Relaxed structures from a DFT study of Hf(NH3)Br4 adsorbed on Hf/N-terminated HfN(100)

They can include metastable forms and reference structures, such as a clean host or a free molecule. Learned potentials proposed many of the starting structures, and made any amorphous part.

A slab (Br4H3Hf41N41), relaxed in rev-vdW-DF2 with the first 40 atoms held:
89
Lattice="10.1277 0 0 0 10.1277 0 0 0 25" pbc="T T F"
N 0.01 0 6
Hf 5.074 0 6
N 3.048 1.013 6
Hf 8.112 1.013 6
Hf 1.023 2.026 6
N 6.087 2.026 6
Hf 4.061 3.038 6
N 9.125 3.038 6
N 2.035 4.051 6
Hf 7.099 4.051 6
Hf 0.01 5.064 6
N 5.074 5.064 6
Hf 3.048 6.077 6
N 8.112 6.077 6
N 1.023 7.089 6
Hf 6.087 7.089 6
N 4.061 8.102 6
Hf 9.125 8.102 6
Hf 2.035 9.115 6
N 7.099 9.115 6
Hf 0.01 0 8.265
N 5.074 0 8.265
Hf 3.048 1.013 8.265
N 8.112 1.013 8.265
N 1.023 2.026 8.265
Hf 6.087 2.026 8.265
N 4.061 3.038 8.265
Hf 9.125 3.038 8.265
Hf 2.035 4.051 8.265
N 7.099 4.051 8.265
N 0.01 5.064 8.265
Hf 5.074 5.064 8.265
N 3.048 6.077 8.265
Hf 8.112 6.077 8.265
Hf 1.023 7.089 8.265
N 6.087 7.089 8.265
Hf 4.061 8.102 8.265
N 9.125 8.102 8.265
N 2.035 9.115 8.265
Hf 7.099 9.115 8.265
Hf 5.082 0.011 10.509
Hf 8.105 1.043 10.517
Hf 1.012 2.033 10.509
Hf 4.092 3.046 10.517
Hf 10.107 5.056 10.517
Hf 3.059 6.069 10.509
Hf 6.094 7.059 10.517
Hf 9.117 8.092 10.509
Hf 2.035 9.115 10.529
N 0.001 0.002 10.561
N 3.05 1.022 10.561
N 6.089 2.025 10.577
N 9.126 3.041 10.577
N 2.036 4.051 10.571
N 5.073 5.062 10.577
N 8.11 6.077 10.577
N 1.021 7.08 10.561
N 4.071 8.1 10.561
N 7.099 9.115 10.571
Hf 7.099 4.051 10.674
Hf 3.045 0.998 12.696
Hf 2.035 4.051 12.699
Hf 1.026 7.104 12.696
Hf 4.046 8.105 12.696
Hf 7.099 9.115 12.699
Hf 0.025 10.125 12.696
N 8.124 0.98 12.785
N 1.052 2.017 12.775
Hf 6.077 2.009 12.843
N 4.028 3.027 12.785
Hf 9.142 3.029 12.842
N 0.043 5.075 12.785
Hf 5.057 5.074 12.842
N 3.019 6.086 12.775
Hf 8.122 6.094 12.842
N 6.075 7.122 12.785
N 9.134 8.131 12.776
N 5.065 10.098 12.775
N 7.1 4.052 12.889
N 2.036 9.115 12.865
Hf 7.099 4.048 15.122
Br 5.914 1.675 15.565
Br 9.475 2.87 15.566
Br 4.727 5.237 15.566
Br 8.282 6.423 15.567
N 7.086 4.011 17.529
H 7.578 3.188 17.888
H 6.129 3.985 17.894
H 7.544 4.84 17.918

A slab (Br4H3Hf41N41), relaxed in rev-vdW-DF2 with the first 40 atoms held:
89
Lattice="10.1277 0 0 0 10.1277 0 0 0 25" pbc="T T F"
N 0.01 0 6
Hf 5.074 0 6
N 3.048 1.013 6
Hf 8.112 1.013 6
Hf 1.023 2.026 6
N 6.087 2.026 6
Hf 4.061 3.038 6
N 9.125 3.038 6
N 2.035 4.051 6
Hf 7.099 4.051 6
Hf 0.01 5.064 6
N 5.074 5.064 6
Hf 3.048 6.077 6
N 8.112 6.077 6
N 1.023 7.089 6
Hf 6.087 7.089 6
N 4.061 8.102 6
Hf 9.125 8.102 6
Hf 2.035 9.115 6
N 7.099 9.115 6
Hf 0.01 0 8.265
N 5.074 0 8.265
Hf 3.048 1.013 8.265
N 8.112 1.013 8.265
N 1.023 2.026 8.265
Hf 6.087 2.026 8.265
N 4.061 3.038 8.265
Hf 9.125 3.038 8.265
Hf 2.035 4.051 8.265
N 7.099 4.051 8.265
N 0.01 5.064 8.265
Hf 5.074 5.064 8.265
N 3.048 6.077 8.265
Hf 8.112 6.077 8.265
Hf 1.023 7.089 8.265
N 6.087 7.089 8.265
Hf 4.061 8.102 8.265
N 9.125 8.102 8.265
N 2.035 9.115 8.265
Hf 7.099 9.115 8.265
Hf 5.08 0.007 10.523
Hf 8.105 1.041 10.523
Hf 1.01 2.033 10.507
Hf 4.092 3.044 10.521
Hf 10.106 5.054 10.518
Hf 3.061 6.069 10.508
Hf 6.093 7.056 10.517
Hf 9.114 8.088 10.511
Hf 2.036 9.116 10.523
N 3.048 1.022 10.557
N 6.09 2.025 10.567
N 9.126 3.04 10.563
N 2.034 4.051 10.567
N 5.073 5.06 10.564
N 8.111 6.078 10.567
N 1.022 7.08 10.564
N 4.068 8.099 10.566
N 7.1 9.112 10.563
N 0.001 10.126 10.562
Hf 7.102 4.056 10.682
Hf 3.034 0.998 12.691
Hf 2.041 4.05 12.699
Hf 1.023 7.099 12.698
Hf 4.049 8.104 12.705
Hf 7.102 9.1 12.692
Hf 0.018 10.124 12.699
N 8.115 0.976 12.801
N 1.053 2.013 12.769
Hf 6.082 2.016 12.8
N 4.03 3.017 12.795
Hf 9.153 3.028 12.828
N 0.043 5.073 12.788
Hf 5.051 5.076 12.831
N 3.017 6.089 12.766
Hf 8.119 6.089 12.84
N 6.073 7.116 12.788
N 9.135 8.127 12.777
N 5.074 10.118 12.839
N 7.103 4.046 12.939
N 2.03 9.112 12.852
H 5.313 1.072 15.135
Hf 7.079 4.039 15.167
N 6.158 1.636 15.312
H 6.952 0.984 15.378
Br 9.42 2.778 15.514
Br 4.662 5.12 15.505
Br 8.235 6.369 15.556
H 6.047 2.022 16.282
Br 6.825 3.577 17.786
